Relaxed crystal structures

CsNaS (P4/nmm), relaxed in HSE06:
{"group": "P4/nmm", "origin": 2, "cell": {"a": 4.807, "c": 7.906}, "sites": [["Cs", "2c", 0.25, 0.25, 0.3483], ["Na", "2a", 0.75, 0.25, 0], ["S", "2c", 0.25, 0.25, 0.8076]]}

Na2TiS3 (C2/m), relaxed in HSE06:
{"group": "C2/m", "cell": {"a": 6.418, "b": 11.152, "c": 6.902, "beta": 108.63}, "sites": [["Ti", "4g", 0, 0.1694, 0], ["Na", "2b", 0, 0.5, 0], ["Na", "2c", 0, 0, 0.5], ["Na", "4h", 0, 0.6547, 0.5], ["S", "4i", 0.1978, 0, 0.2097], ["S", "8j", 0.2588, 0.3128, 0.2113]]}

NaCuS (P4/nmm), relaxed in HSE06:
{"group": "P4/nmm", "origin": 2, "cell": {"a": 3.924, "c": 6.583}, "sites": [["Na", "2c", 0.25, 0.25, 0.3444], ["Cu", "2a", 0.75, 0.25, 0], ["S", "2c", 0.25, 0.25, 0.779]]}

NaCu3S2 (C2/m), relaxed in HSE06:
{"group": "C2/m", "cell": {"a": 14.479, "b": 3.864, "c": 8.281, "beta": 111.94}, "sites": [["Na", "4i", 0.3183, 0, 0.3732], ["Cu", "4i", 0.8982, 0, 0.8946], ["Cu", "4i", 0.4749, 0, 0.1559], ["Cu", "4i", 0.2855, 0, 0.9356], ["S", "4i", 0.8839, 0, 0.1683], ["S", "4i", 0.3565, 0, 0.7241]]}

Na2PtS3 (C2/m), relaxed in HSE06:
{"group": "C2/m", "cell": {"a": 6.392, "b": 11.084, "c": 6.839, "beta": 108.56}, "sites": [["Pt", "4g", 0, 0.1671, 0], ["Na", "2b", 0, 0.5, 0], ["Na", "2c", 0, 0, 0.5], ["Na", "4h", 0, 0.6566, 0.5], ["S", "4i", 0.1973, 0, 0.2017], ["S", "8j", 0.2544, 0.3134, 0.2017]]}

NaCuS (Cmme), relaxed in HSE06:
{"group": "Cmme", "cell": {"a": 5.767, "b": 5.64, "c": 7.003}, "sites": [["Na", "4g", 0, 0.25, 0.3539], ["Cu", "4c", 0, 0, 0], ["S", "4g", 0, 0.25, 0.7574]]}

NaCuS (Pnma), relaxed in HSE06:
{"group": "Pnma", "cell": {"a": 9.456, "b": 5.145, "c": 5.684}, "sites": [["Cu", "4a", 0, 0, 0], ["S", "4c", 0.1083, 0.25, 0.2477], ["Na", "4c", 0.8559, 0.25, 0.5201]]}

NaCu3S2 (Cmme), relaxed in HSE06:
{"group": "Cmme", "cell": {"a": 5.898, "b": 5.439, "c": 12.469}, "sites": [["Cu", "4c", 0, 0, 0], ["Cu", "8l", 0.25, 0, 0.2386], ["S", "4g", 0, 0.25, 0.8632], ["S", "4g", 0, 0.25, 0.353], ["Na", "4g", 0, 0.25, 0.5809]]}

NaCuS (Pnma), relaxed in HSE06:
{"group": "Pnma", "cell": {"a": 6.847, "b": 3.978, "c": 7.155}, "sites": [["Na", "4c", 0.014, 0.25, 0.6763], ["Cu", "4c", 0.1417, 0.25, 0.0632], ["S", "4c", 0.7816, 0.25, 0.1155]]}

NaCuS (P63/mmc), relaxed in HSE06:
{"group": "P6_3/mmc", "cell": {"a": 3.938, "c": 8.057}, "sites": [["Na", "2a", 0, 0, 0], ["Cu", "2c", "1/3", "2/3", 0.25], ["S", "2d", "1/3", "2/3", 0.75]]}
